Relaxed structures from a DFT study of the aqueous cleavage of the Si-Ge bond of SiH(SiH3)2-GeH3 (a cluster model of SiGe) by OH⁻; 3 further explicit waters

They can include metastable forms and fragments. Learned potentials proposed many of the starting structures.

The reactants' complex (1 Ge, 17 H, 4 O and 3 Si atoms, charge -1, singlet), relaxed in B3LYP-D4 in a continuum of water:
25
pbc="F F F"
Si 1.423 -3.079 1.521
Si 0.557 -1.163 0.481
Si 2.306 0.363 0.158
Ge -0.41 -1.814 -1.608
O -0.456 2.272 -2.381
O -1.433 2.622 0.02
O -0.07 2.424 2.234
O -3.126 0.633 -0.083
H 2.46 -3.697 0.652
H 0.355 -4.086 1.76
H 2.051 -2.745 2.828
H -0.49 -0.572 1.357
H 2.942 0.713 1.456
H 3.338 -0.275 -0.703
H 1.852 1.611 -0.503
H -1.407 -2.974 -1.406
H 0.695 -2.29 -2.573
H -1.169 -0.652 -2.283
H -0.514 1.315 -2.518
H -1.95 3.44 0.035
H -0.832 2.417 -1.448
H -0.607 2.499 1.372
H -0.202 1.511 2.526
H -2.471 1.411 -0.045
H -2.843 0.113 -0.849

The products' complex (1 Ge, 17 H, 4 O and 3 Si atoms, charge -1, singlet), relaxed in B3LYP-D4 in a continuum of water:
25
pbc="F F F"
Si 0.058 0.294 -2.805
Si -0.073 -1.275 -1.042
Si -2.306 -1.282 -0.269
Ge -1.199 2.701 1.292
O 2.524 1.147 0.036
O 0.155 -0.881 2.63
O 1.011 -1.021 0.13
O 2.936 -2.797 0.544
H -0.898 -0.067 -3.893
H 1.419 0.338 -3.413
H -0.272 1.68 -2.374
H 0.104 -2.608 -1.712
H -3.249 -1.524 -1.4
H -2.696 0.01 0.359
H -2.55 -2.351 0.742
H -2.533 3.075 0.622
H -1.478 1.841 2.538
H -0.46 3.983 1.716
H -0.334 1.908 0.304
H 0.469 -0.917 1.679
H -0.346 -0.054 2.691
H 1.937 0.334 0.071
H 1.919 1.884 0.206
H 2.213 -2.122 0.383
H 3.649 -2.297 0.967

An intermediate (1 Ge, 17 H, 4 O and 3 Si atoms, charge -1, singlet), relaxed in B3LYP-D4 in a continuum of water:
25
pbc="F F F"
Si -1.251 1.07 -0.215
Si 0.938 0.274 -0.432
Si 1.166 -1.123 -2.291
Ge 0.599 2.164 -2.862
O 1.274 -0.678 0.961
O -1.61 -1.331 3.4
O -0.49 -2.758 1.328
O 0.568 0.351 3.382
H -1.328 2.545 -0.025
H -1.943 0.479 0.976
H -2.086 0.708 -1.393
H 1.994 1.302 -0.27
H 2.265 -0.726 -3.213
H -0.099 -1.189 -3.072
H 1.472 -2.534 -1.883
H -0.186 1.973 -4.238
H 2.008 2.539 -3.51
H 0.124 3.664 -2.596
H 0.697 -1.476 1.054
H -2.371 -0.834 3.061
H -0.879 -0.664 3.45
H -1.105 -2.787 0.58
H -0.987 -2.303 2.053
H 0.894 0.052 2.493
H 0.334 1.284 3.262

An intermediate (1 Ge, 17 H, 4 O and 3 Si atoms, charge -1, singlet), relaxed in B3LYP-D4 in a continuum of water:
25
pbc="F F F"
Si -1.148 0.879 -2.299
Si 0.109 0.48 -0.375
Si 2.373 1.016 -0.558
Ge -0.078 3.37 -0.236
O 0.119 -1.293 -0.247
O 1.356 -2.161 2.045
O -1.1 -3.227 2.945
O -2.268 -2.422 0.5
H -0.387 1.732 -3.251
H -1.506 -0.372 -3.039
H -2.437 1.563 -1.998
H -0.548 0.666 0.942
H 3.253 -0.186 -0.705
H 2.876 1.753 0.635
H 2.613 1.867 -1.756
H 0.348 4.457 -1.314
H 0.631 4.019 1.029
H -1.551 3.898 0.045
H 0.477 -1.766 -1.016
H 0.968 -1.877 1.18
H 2.031 -2.817 1.813
H -1.613 -2.98 2.144
H -0.195 -2.908 2.731
H -1.43 -2 0.185
H -2.893 -1.688 0.596
